Relaxed structures from a DFT study of Sn on N's site at the intrinsic stacking fault on (111) in GaN (F-43m)

They can include metastable forms and reference structures, such as a clean host or a free molecule. Learned potentials proposed many of the starting structures, and made any amorphous part.

A guest at one site (Ga96N95Sn, charge -1), relaxed in r2SCAN:
192
Lattice="9.543 -5.5097 0 0 11.0193 0 0 0 20.7713" pbc="T T T"
Ga 6.363 0 0.01
Ga 3.182 5.509 0.01
N 7.946 -2.755 1.928
N 4.751 -2.743 1.931
N 0.001 0 1.92
N 3.185 0.006 1.928
N 7.956 2.748 1.928
N 1.598 2.755 1.928
N 4.793 2.767 1.931
N 0.001 5.485 1.931
N 6.359 5.515 1.928
N 1.588 8.258 1.928
N 6.363 0 1.955
N 3.182 5.509 1.955
Ga 6.341 -3.661 2.557
Ga 1.595 -0.921 2.558
Ga 4.765 -0.913 2.6
Ga 7.952 -0.927 2.6
Ga 0.001 1.841 2.558
Ga 3.203 1.849 2.557
Ga 6.371 1.839 2.6
Ga 1.592 4.582 2.6
Ga 4.779 4.597 2.6
Ga 7.949 4.589 2.558
Ga 0.001 7.321 2.557
Ga 3.173 7.349 2.6
N 6.319 -3.648 4.481
N 1.594 -0.92 4.49
N 4.76 -0.909 4.543
N 7.951 -0.934 4.543
N 0.001 1.84 4.49
N 6.377 1.842 4.543
N 3.226 1.862 4.481
N 1.593 4.576 4.543
N 4.784 4.601 4.543
N 7.95 4.589 4.49
N 0 7.295 4.481
N 3.167 7.352 4.543
Ga 7.91 -4.567 5.078
Ga 1.634 0.943 5.078
Ga 0.001 9.133 5.078
Ga 3.167 -1.828 5.2
Ga 6.348 -1.836 5.192
Ga 4.78 0.93 5.192
Ga 7.96 0.905 5.192
Ga 0.001 3.656 5.2
Ga 3.196 3.674 5.192
Ga 6.377 3.681 5.2
Ga 1.585 6.415 5.192
Ga 4.764 6.44 5.192
N 7.877 -4.548 6.978
N 1.667 0.962 6.978
N 0.001 9.095 6.978
N 3.16 -1.824 7.149
N 6.344 -1.836 7.133
N 4.782 0.933 7.133
N 7.961 0.901 7.133
N 0.001 3.647 7.15
N 3.2 3.674 7.133
N 6.385 3.685 7.15
N 1.583 6.411 7.133
N 4.762 6.443 7.133
Ga 0.001 0 7.376
Ga 7.936 -2.775 7.793
Ga 4.752 -2.743 7.802
Ga 3.173 0.024 7.793
Ga 6.363 0 7.784
Ga 1.608 2.735 7.793
Ga 7.978 2.75 7.793
Ga 4.792 2.766 7.802
Ga 0.001 5.486 7.802
Ga 3.182 5.509 7.784
Ga 6.371 5.533 7.793
Ga 1.566 8.259 7.793
N 7.86 -2.641 9.744
Sn 0.001 0 9.704
N 3.327 0.023 9.744
N 6.363 -0.001 9.724
N 7.9 2.617 9.744
N 1.684 2.869 9.744
N 3.181 5.51 9.724
N 6.217 5.532 9.744
N 1.644 8.127 9.744
N 4.733 -2.733 9.753
N 4.811 2.777 9.753
N 0 5.464 9.753
Ga 3.135 -1.81 10.391
Ga 6.29 -1.782 10.399
Ga 7.942 0.827 10.399
Ga 4.856 0.954 10.399
Ga 0.001 3.619 10.391
Ga 3.255 3.728 10.399
Ga 6.409 3.7 10.391
Ga 1.602 6.337 10.399
Ga 4.688 6.464 10.399
Ga 7.656 -4.421 10.527
Ga 1.888 1.09 10.527
Ga 0 8.839 10.527
N 3.17 -1.83 12.358
N 6.343 -1.823 12.359
N 4.794 0.928 12.359
N 7.95 0.894 12.359
N 0.001 3.659 12.358
N 3.201 3.687 12.359
N 6.374 3.68 12.358
N 1.594 6.404 12.359
N 4.75 6.437 12.359
N 7.872 -4.545 12.469
N 1.672 0.964 12.47
N 0 9.089 12.469
Ga 0.001 0 12.905
Ga 4.762 -2.75 12.995
Ga 7.937 -2.721 13.036
Ga 3.219 -0.004 13.036
Ga 6.363 0 13.012
Ga 7.931 2.724 13.036
Ga 1.607 2.789 13.036
Ga 4.782 2.76 12.995
Ga 0.001 5.498 12.995
Ga 3.181 5.509 13.012
Ga 6.325 5.505 13.036
Ga 1.613 8.233 13.036
N 0 0 14.909
N 4.775 -2.757 14.951
N 7.951 -2.736 14.979
N 3.199 -0.008 14.979
N 6.363 0 14.962
N 7.937 2.743 14.979
N 1.593 2.774 14.979
N 4.769 2.753 14.951
N 0 5.512 14.951
N 3.181 5.509 14.962
N 6.345 5.501 14.979
N 1.607 8.253 14.979
Ga 6.363 -3.674 15.594
Ga 1.584 -0.915 15.575
Ga 4.781 -0.927 15.606
Ga 7.956 -0.907 15.606
Ga 0.001 1.828 15.575
Ga 3.181 1.836 15.594
Ga 6.351 1.833 15.606
Ga 1.588 4.602 15.606
Ga 4.763 4.583 15.606
Ga 7.96 4.595 15.575
Ga 0.001 7.347 15.594
Ga 3.193 7.342 15.606
N 6.36 -3.672 17.543
N 1.588 -0.917 17.528
N 4.775 -0.921 17.55
N 7.953 -0.915 17.55
N 0.001 1.833 17.528
N 3.184 1.837 17.543
N 6.359 1.834 17.55
N 1.591 4.595 17.55
N 4.769 4.589 17.55
N 7.956 4.593 17.528
N 0 7.343 17.543
N 3.185 7.344 17.55
Ga 7.954 -4.592 18.171
Ga 3.177 -1.834 18.174
Ga 6.364 -1.837 18.187
Ga 1.59 0.917 18.171
Ga 4.771 0.917 18.187
Ga 7.953 0.919 18.187
Ga 0.001 3.667 18.174
Ga 3.18 3.672 18.187
Ga 6.367 3.675 18.174
Ga 1.591 6.429 18.187
Ga 4.773 6.427 18.187
Ga 0.001 9.184 18.171
N 7.952 -4.591 20.116
N 3.175 -1.833 20.116
N 6.358 -1.835 20.13
N 1.592 0.919 20.115
N 4.776 0.92 20.13
N 7.953 0.913 20.13
N 0.001 3.665 20.116
N 3.186 3.675 20.13
N 6.369 3.676 20.116
N 1.591 6.423 20.13
N 4.768 6.43 20.13
N 0.001 9.181 20.115
Ga 7.951 -2.755 20.761
Ga 4.762 -2.749 20.765
Ga 0.001 0 20.753
Ga 3.183 0.002 20.761
Ga 1.593 2.754 20.761
Ga 4.783 2.761 20.765
Ga 7.954 2.753 20.761
Ga 0.001 5.497 20.765
Ga 6.361 5.511 20.761
Ga 1.59 8.262 20.761

A guest at one site (Ga96N95Sn, charge -1), relaxed in r2SCAN:
192
Lattice="9.543 -5.5097 0 0 11.0193 0 0 0 20.7713" pbc="T T T"
Ga 4.774 -2.756 0
Ga 7.96 -2.759 0.014
Ga 0.001 0 0.006
Ga 3.181 0 0.006
Ga 6.365 -0.001 0
Ga 1.591 2.754 0.006
Ga 4.765 2.751 0.014
Ga 7.951 2.753 0
Ga 0 5.512 0
Ga 3.182 5.512 0
Ga 6.361 5.509 0
Ga 1.591 8.272 0.014
N 0 0 1.95
N 3.182 0 1.95
N 6.362 0.002 1.945
N 9.542 -0.002 1.945
N 1.591 2.755 1.95
N 7.956 2.754 1.945
N 3.183 5.508 1.945
N 6.363 5.512 1.945
N 4.769 8.264 1.945
N 7.953 -2.755 1.955
N 4.772 2.755 1.955
N 1.591 8.264 1.955
Ga 6.358 -3.671 2.59
Ga 1.591 -0.918 2.591
Ga 4.773 -0.919 2.59
Ga 7.949 -0.916 2.59
Ga 0.001 1.836 2.591
Ga 3.181 1.836 2.591
Ga 6.367 1.839 2.59
Ga 1.591 4.593 2.59
Ga 4.776 4.594 2.59
Ga 7.952 4.591 2.589
Ga 0 7.341 2.59
Ga 3.182 7.341 2.59
N 6.352 -3.666 4.529
N 9.541 -3.672 4.529
N 4.771 -0.918 4.532
N 7.942 -0.913 4.529
N 3.184 1.838 4.529
N 6.373 1.844 4.529
N 1.591 4.59 4.532
N 4.784 4.597 4.529
N 7.954 4.592 4.532
N 0.001 7.333 4.529
N 3.181 7.333 4.529
N 1.591 10.098 4.529
Ga 7.941 -4.583 5.164
Ga 6.359 -1.835 5.191
Ga 9.53 -1.83 5.164
Ga 1.591 0.918 5.169
Ga 4.785 0.926 5.164
Ga 7.953 0.918 5.19
Ga 3.195 3.68 5.164
Ga 6.366 3.675 5.191
Ga 1.591 6.424 5.191
Ga 4.772 6.428 5.19
Ga 0.001 9.168 5.164
Ga 3.181 9.168 5.164
N 6.363 -1.837 7.133
N 9.518 -1.82 7.094
N 1.591 0.918 7.11
N 4.799 0.932 7.094
N 7.953 0.918 7.13
N 9.541 3.643 7.094
N 3.207 3.69 7.094
N 6.362 3.673 7.133
N 1.591 6.428 7.133
N 4.772 6.428 7.13
N 7.926 6.441 7.094
N 3.184 9.152 7.094
Ga 3.226 -0.026 7.689
Ga 1.591 2.806 7.689
Ga 9.499 5.484 7.689
Ga 4.775 -2.758 7.789
Ga 7.957 -2.757 7.789
Ga 6.367 -0.001 7.789
Ga 4.768 2.753 7.789
Ga 7.95 2.752 7.789
Ga 0 5.514 7.789
Ga 3.182 5.514 7.789
Ga 6.358 5.508 7.789
Ga 1.591 8.269 7.789
N 3.259 -0.045 9.587
N 1.591 2.844 9.587
N 9.466 5.465 9.587
N 4.786 -2.76 9.728
N 7.973 -2.767 9.739
N 6.374 -0.01 9.728
N 4.752 2.743 9.739
N 7.939 2.75 9.728
N 0.003 5.524 9.728
N 3.179 5.524 9.728
N 6.351 5.5 9.728
N 1.591 8.288 9.739
Ga 1.591 0.918 9.989
Ga 3.199 -1.818 10.388
Ga 6.379 -1.846 10.385
Ga 4.765 0.894 10.388
Ga 7.953 0.918 10.382
Ga 0.025 3.679 10.388
Ga 3.157 3.679 10.388
Ga 6.346 3.663 10.385
Ga 9.526 3.691 10.388
Ga 1.591 6.447 10.385
Ga 4.772 6.428 10.382
Ga 7.96 6.404 10.388
N 6.404 -1.861 12.334
N 9.496 -1.698 12.339
Sn 1.591 0.918 12.328
N 4.917 0.89 12.339
N 7.953 0.918 12.325
N 6.321 3.649 12.334
N 9.447 3.562 12.339
N 3.23 3.812 12.339
N 4.772 6.428 12.325
N 7.808 6.4 12.339
N 1.591 6.476 12.334
N 3.278 9.072 12.339
Ga 8.001 -2.783 12.969
Ga 6.446 -0.044 12.99
Ga 9.54 0.094 12.99
Ga 4.724 2.727 12.969
Ga 7.873 2.704 12.989
Ga 6.279 5.466 12.989
Ga 3.185 5.604 12.989
Ga 4.851 8.214 12.99
Ga 1.591 8.32 12.969
Ga 3.48 -0.172 13.138
Ga 1.591 3.099 13.138
Ga 9.245 5.337 13.138
N 7.971 -2.765 14.932
N 4.754 2.744 14.932
N 1.591 8.285 14.932
N 4.806 -2.767 14.952
N 6.39 -0.023 14.952
N 7.919 2.743 14.952
N 0.007 5.545 14.952
N 3.175 5.545 14.952
N 6.335 5.486 14.952
N 3.266 -0.049 15.088
N 1.591 2.853 15.088
N 9.458 5.46 15.088
Ga 1.591 -0.91 15.593
Ga 7.984 -0.929 15.583
Ga 0.008 1.832 15.593
Ga 3.174 1.832 15.593
Ga 6.338 1.815 15.583
Ga 9.537 1.868 15.583
Ga 4.741 4.581 15.583
Ga 6.387 7.325 15.583
Ga 3.188 7.378 15.583
Ga 4.841 -0.958 15.667
Ga 7.884 4.552 15.667
Ga 1.591 4.671 15.667
N 7.967 -0.923 17.54
N 6.351 1.827 17.54
N 9.541 1.851 17.54
N 4.758 4.586 17.54
N 6.373 7.337 17.54
N 3.184 7.36 17.54
N 1.591 -0.92 17.559
N 4.805 -0.937 17.602
N -0.001 1.837 17.559
N 3.183 1.837 17.559
N 1.591 4.629 17.602
N 7.92 4.572 17.602
Ga 6.391 -1.853 18.203
Ga 3.185 -1.83 18.193
Ga 1.591 0.918 18.188
Ga 4.768 0.912 18.193
Ga 7.953 0.918 18.171
Ga 0.008 3.672 18.193
Ga 3.174 3.672 18.193
Ga 6.334 3.656 18.204
Ga 9.54 3.68 18.193
Ga 4.772 6.428 18.171
Ga 7.957 6.422 18.193
Ga 1.591 6.461 18.203
N 7.953 -4.592 20.141
N 3.182 -1.836 20.141
N 6.374 -1.843 20.147
N 1.591 0.918 20.14
N 4.772 0.918 20.141
N 7.953 0.918 20.123
N 0.001 3.673 20.141
N 3.181 3.673 20.141
N 6.351 3.666 20.147
N 1.591 6.441 20.147
N 4.772 6.428 20.123
N 0 9.183 20.141

A guest at one site (Ga96N95Sn, charge -1), relaxed in r2SCAN:
192
Lattice="9.543 -5.5097 0 0 11.0193 0 0 0 20.7713" pbc="T T T"
Ga 6.356 0.005 0.001
Ga 9.542 -0.007 0.001
Ga 7.96 2.758 0.001
Ga 3.183 5.502 0.001
Ga 6.368 5.515 0.001
Ga 4.764 8.267 0.001
N 7.911 -2.73 1.887
N 3.185 -0.002 1.902
N 6.353 0.009 1.944
N 9.541 -0.012 1.944
N 1.591 2.759 1.902
N 4.814 2.779 1.887
N 7.965 2.759 1.944
N 3.184 5.498 1.944
N 6.372 5.518 1.944
N 9.54 5.508 1.902
N 1.591 8.216 1.887
N 4.76 8.269 1.944
Ga 9.499 -3.647 2.492
Ga 3.225 1.862 2.492
Ga 1.591 10.051 2.492
Ga 6.355 -3.663 2.595
Ga 4.763 -0.913 2.6
Ga 7.941 -0.917 2.595
Ga 6.369 1.846 2.595
Ga 1.591 4.582 2.6
Ga 4.783 4.593 2.595
Ga 7.962 4.597 2.6
Ga 0.005 7.336 2.595
Ga 3.177 7.336 2.595
N 9.465 -3.627 4.397
N 3.26 1.882 4.397
N 1.591 10.01 4.397
N 6.357 -3.666 4.536
N 4.768 -0.916 4.547
N 7.944 -0.916 4.536
N 6.368 1.844 4.536
N 1.591 4.587 4.547
N 4.781 4.593 4.536
N 7.957 4.594 4.547
N 0.003 7.338 4.536
N 3.178 7.338 4.536
Ga 1.591 0.918 4.782
Ga 7.958 -4.588 5.197
Ga 3.176 -1.833 5.197
Ga 6.362 -1.836 5.203
Ga 4.767 0.922 5.197
Ga 7.953 0.918 5.185
Ga 0 3.667 5.197
Ga 3.182 3.667 5.197
Ga 6.363 3.674 5.203
Ga 1.591 6.427 5.203
Ga 4.772 6.428 5.185
Ga 0.006 9.186 5.197
Sn 1.59 0.918 7.107
N 7.953 0.918 7.128
N 4.772 6.428 7.128
N 6.388 -1.851 7.156
N 9.474 -1.706 7.15
N 4.92 0.913 7.15
N 9.464 3.548 7.15
N 6.337 3.659 7.156
N 3.251 3.804 7.15
N 7.805 6.423 7.15
N 1.591 6.458 7.156
N 3.26 9.058 7.15
Ga 7.983 -2.772 7.81
Ga 6.443 -0.029 7.805
Ga 9.528 0.085 7.805
Ga 4.742 2.738 7.81
Ga 7.887 2.699 7.805
Ga 6.281 5.481 7.805
Ga 3.197 5.595 7.805
Ga 4.837 8.209 7.805
Ga 1.591 8.299 7.81
Ga 3.483 -0.173 7.913
Ga 1.591 3.103 7.913
Ga 9.241 5.336 7.913
N 7.959 -2.758 9.77
N 6.383 -0.008 9.764
N 9.54 0.022 9.764
N 7.936 2.741 9.764
N 4.766 2.752 9.77
N 3.185 5.532 9.764
N 6.342 5.502 9.764
N 1.591 8.272 9.77
N 4.789 8.251 9.764
N 3.263 -0.047 9.865
N 1.591 2.849 9.865
N 9.462 5.463 9.865
Ga 1.591 0.918 10.297
Ga 6.367 -1.839 10.406
Ga 9.521 -1.808 10.441
Ga 4.808 0.924 10.441
Ga 7.953 0.919 10.418
Ga 9.531 3.64 10.441
Ga 3.204 3.701 10.441
Ga 6.358 3.671 10.406
Ga 1.591 6.434 10.406
Ga 4.772 6.428 10.418
Ga 7.917 6.434 10.441
Ga 3.194 9.149 10.441
N 1.591 0.919 12.302
N 7.936 -4.58 12.384
N 6.358 -1.834 12.36
N 9.526 -1.827 12.384
N 4.788 0.929 12.384
N 7.953 0.919 12.365
N 3.199 3.682 12.384
N 6.367 3.676 12.36
N 1.591 6.423 12.36
N 4.772 6.428 12.365
N 0.001 9.163 12.384
N 3.18 9.163 12.384
Ga 4.775 -2.758 13.005
Ga 7.943 -2.749 13.012
Ga 0.008 0.004 12.962
Ga 3.174 0.004 12.962
Ga 6.366 -0.001 13.005
Ga 1.591 2.747 12.962
Ga 4.782 2.761 13.012
Ga 7.95 2.752 13.005
Ga -0.001 5.514 13.005
Ga 3.182 5.514 13.005
Ga 6.358 5.509 13.005
Ga 1.591 8.253 13.012
N 0.003 0.002 14.922
N 3.178 0.002 14.922
N 1.591 2.751 14.922
N 4.773 -2.756 14.951
N 7.948 -2.752 14.957
N 6.364 0 14.951
N 4.777 2.758 14.957
N 7.952 2.753 14.951
N -0.001 5.512 14.951
N 3.182 5.512 14.951
N 6.36 5.51 14.951
N 1.591 8.259 14.957
Ga 6.36 -3.673 15.592
Ga 1.591 -0.915 15.57
Ga 4.765 -0.914 15.573
Ga 7.952 -0.916 15.592
Ga 0.003 1.835 15.57
Ga 3.179 1.835 15.57
Ga 6.364 1.836 15.592
Ga 1.591 4.584 15.573
Ga 4.772 4.593 15.592
Ga 7.959 4.595 15.573
Ga -0.001 7.345 15.592
Ga 3.183 7.345 15.592
N 6.358 -3.671 17.535
N 1.591 -0.918 17.517
N 4.765 -0.914 17.518
N 7.949 -0.915 17.535
N 0 1.837 17.517
N 3.181 1.837 17.517
N 6.367 1.839 17.535
N 1.591 4.584 17.518
N 4.776 4.594 17.535
N 7.96 4.596 17.518
N 0 7.342 17.535
N 3.182 7.342 17.535
Ga 7.953 -4.589 18.163
Ga 6.352 -1.83 18.167
Ga 9.542 -1.837 18.163
Ga 1.591 0.919 18.158
Ga 4.772 0.92 18.163
Ga 7.953 0.919 18.185
Ga 3.183 3.672 18.163
Ga 6.373 3.679 18.167
Ga 1.591 6.416 18.167
Ga 4.772 6.428 18.185
Ga 0.002 9.182 18.163
Ga 3.18 9.182 18.163
N 7.95 -4.586 20.103
N 6.342 -1.825 20.106
N 9.537 -1.836 20.103
N 1.591 0.919 20.099
N 4.775 0.924 20.103
N 7.953 0.919 20.129
N 3.187 3.673 20.103
N 6.382 3.685 20.106
N 1.591 6.405 20.106
N 4.772 6.428 20.129
N 0.003 9.178 20.103
N 3.178 9.178 20.103
Ga 7.933 -2.743 20.733
Ga 3.185 -0.002 20.738
Ga 1.591 2.759 20.738
Ga 4.792 2.767 20.733
Ga 9.54 5.508 20.738
Ga 1.591 8.241 20.733

A guest at one site (Ga96N95Sn, charge -1), relaxed in r2SCAN:
192
Lattice="9.543 -5.5097 0 0 11.0193 0 0 0 20.7713" pbc="T T T"
Ga 4.8 -2.771 0.029
Ga 7.961 -2.757 0.018
Ga 0.001 0 0.012
Ga 3.176 -0.006 0.018
Ga 4.745 2.739 0.029
Ga 1.584 2.753 0.018
Ga 7.951 2.762 0.018
Ga 0.001 5.541 0.029
Ga 6.368 5.504 0.018
Ga 1.594 8.272 0.018
N 6.363 0 1.949
N 3.182 5.51 1.949
N 4.784 -2.762 1.973
N 7.954 -2.755 1.967
N 0.001 0 1.964
N 3.181 -0.001 1.967
N 4.761 2.748 1.973
N 1.59 2.754 1.967
N 7.953 2.756 1.967
N 0.001 5.523 1.973
N 6.363 5.509 1.967
N 1.592 8.265 1.967
Ga 6.37 -3.677 2.612
Ga 1.59 -0.918 2.604
Ga 4.775 -0.919 2.596
Ga 7.953 -0.916 2.596
Ga 0.001 1.835 2.604
Ga 3.175 1.832 2.612
Ga 6.361 1.835 2.596
Ga 1.592 4.594 2.596
Ga 4.77 4.591 2.596
Ga 7.954 4.592 2.604
Ga 3.184 7.344 2.596
Ga 0.001 7.354 2.612
N 1.591 -0.918 4.549
N 4.774 -0.916 4.54
N 7.951 -0.918 4.54
N 0.001 1.836 4.549
N 6.364 1.834 4.54
N 1.594 4.591 4.54
N 4.771 4.593 4.54
N 7.954 4.592 4.549
N 3.181 7.344 4.54
N 6.364 -3.674 4.555
N 3.181 1.836 4.555
N 0.001 7.347 4.555
Ga 7.954 -4.592 5.194
Ga 3.185 -1.839 5.18
Ga 6.36 -1.834 5.188
Ga 1.591 0.918 5.194
Ga 4.775 0.919 5.188
Ga 7.952 0.915 5.188
Ga 0.001 3.677 5.18
Ga 3.184 3.675 5.188
Ga 6.359 3.671 5.18
Ga 1.592 6.425 5.188
Ga 4.769 6.429 5.188
Ga 0.001 9.183 5.194
N 7.95 -4.59 7.136
N 3.189 -1.841 7.117
N 6.357 -1.832 7.128
N 1.594 0.92 7.136
N 4.779 0.921 7.128
N 7.952 0.911 7.128
N 0.001 3.682 7.117
N 3.187 3.678 7.128
N 6.355 3.669 7.117
N 1.592 6.421 7.128
N 4.765 6.43 7.128
N 0.001 9.179 7.136
Ga 4.774 -2.756 7.787
Ga 7.953 -2.74 7.764
Ga 0.001 0 7.778
Ga 3.195 -0.008 7.764
Ga 6.363 0 7.79
Ga 7.94 2.747 7.764
Ga 1.591 2.77 7.764
Ga 4.77 2.753 7.787
Ga 0.001 5.512 7.787
Ga 3.182 5.51 7.79
Ga 6.35 5.502 7.764
Ga 1.604 8.257 7.764
N 4.777 -2.758 9.728
N 7.953 -2.725 9.692
N 0.001 0 9.721
N 3.208 -0.015 9.692
N 6.363 0 9.729
N 7.927 2.74 9.692
N 1.591 2.785 9.692
N 4.767 2.752 9.728
N 0.001 5.515 9.728
N 3.182 5.509 9.729
N 6.337 5.494 9.692
N 1.617 8.249 9.692
Ga 7.907 -4.565 10.292
Ga 1.637 0.945 10.292
Ga 0.001 9.129 10.292
Ga 3.184 -1.838 10.379
Ga 6.363 -1.834 10.385
Ga 4.775 0.917 10.385
Ga 7.951 0.917 10.385
Ga 0.001 3.676 10.379
Ga 3.182 3.676 10.385
Ga 6.36 3.671 10.379
Ga 1.594 6.426 10.385
Ga 4.77 6.426 10.385
N 7.871 -4.544 12.198
N 1.673 0.965 12.198
N 0.001 9.088 12.198
N 3.182 -1.837 12.325
N 6.36 -1.832 12.324
N 4.778 0.918 12.324
N 7.95 0.913 12.324
N 0.001 3.673 12.325
N 3.185 3.678 12.324
N 6.362 3.673 12.325
N 1.594 6.423 12.324
N 4.766 6.428 12.324
Ga 0.001 0 12.582
Ga 4.776 -2.757 12.979
Ga 7.957 -2.758 12.984
Ga 3.177 -0.002 12.984
Ga 6.363 0 12.975
Ga 1.588 2.752 12.984
Ga 4.768 2.752 12.979
Ga 7.954 2.759 12.984
Ga 0.001 5.514 12.979
Ga 3.182 5.509 12.975
Ga 6.367 5.508 12.984
Ga 1.591 8.269 12.984
N 4.804 -2.773 14.93
N 7.892 -2.621 14.936
Sn 0 0 14.918
N 3.329 -0.015 14.936
N 6.363 0 14.919
N 7.867 2.634 14.936
N 4.741 2.737 14.93
N 1.652 2.889 14.936
N 0.001 5.546 14.93
N 3.181 5.51 14.919
N 6.215 5.495 14.936
N 1.677 8.145 14.936
Ga 6.398 -3.694 15.578
Ga 4.854 -0.956 15.587
Ga 7.945 -0.829 15.587
Ga 3.147 1.816 15.578
Ga 6.289 1.785 15.587
Ga 4.69 4.553 15.587
Ga 1.599 4.681 15.587
Ga 3.255 7.295 15.587
Ga 0.001 7.386 15.578
Ga 1.892 -1.092 15.717
Ga 0.001 2.184 15.716
Ga 7.652 4.417 15.716
N 6.377 -3.682 17.536
N 4.799 -0.94 17.55
N 7.959 -0.884 17.55
N 3.167 1.828 17.536
N 6.33 1.824 17.55
N 1.586 4.625 17.55
N 4.746 4.569 17.55
N 3.214 7.334 17.55
N 0.001 7.363 17.536
N 1.676 -0.967 17.674
N 0.001 1.934 17.673
N 7.869 4.542 17.674
Ga 7.962 -4.597 18.184
Ga 6.392 -1.846 18.183
Ga 1.582 0.913 18.184
Ga 4.75 0.897 18.183
Ga 7.946 0.948 18.183
Ga 3.152 3.664 18.183
Ga 4.794 6.407 18.183
Ga 1.598 6.457 18.183
Ga 0.001 9.193 18.184
Ga 3.247 -1.875 18.261
Ga 6.297 3.635 18.261
Ga 0.001 3.749 18.261
N 6.376 -1.841 20.139
N 4.762 0.909 20.139
N 7.951 0.932 20.139
N 3.169 3.668 20.139
N 1.594 6.441 20.139
N 4.783 6.419 20.139
N 7.953 -4.591 20.152
N 3.213 -1.855 20.197
N 1.592 0.918 20.152
N 0.001 3.71 20.197
N 6.331 3.655 20.197
N 0.001 9.182 20.152
Ga 6.363 0 20.769
Ga 3.182 5.51 20.769
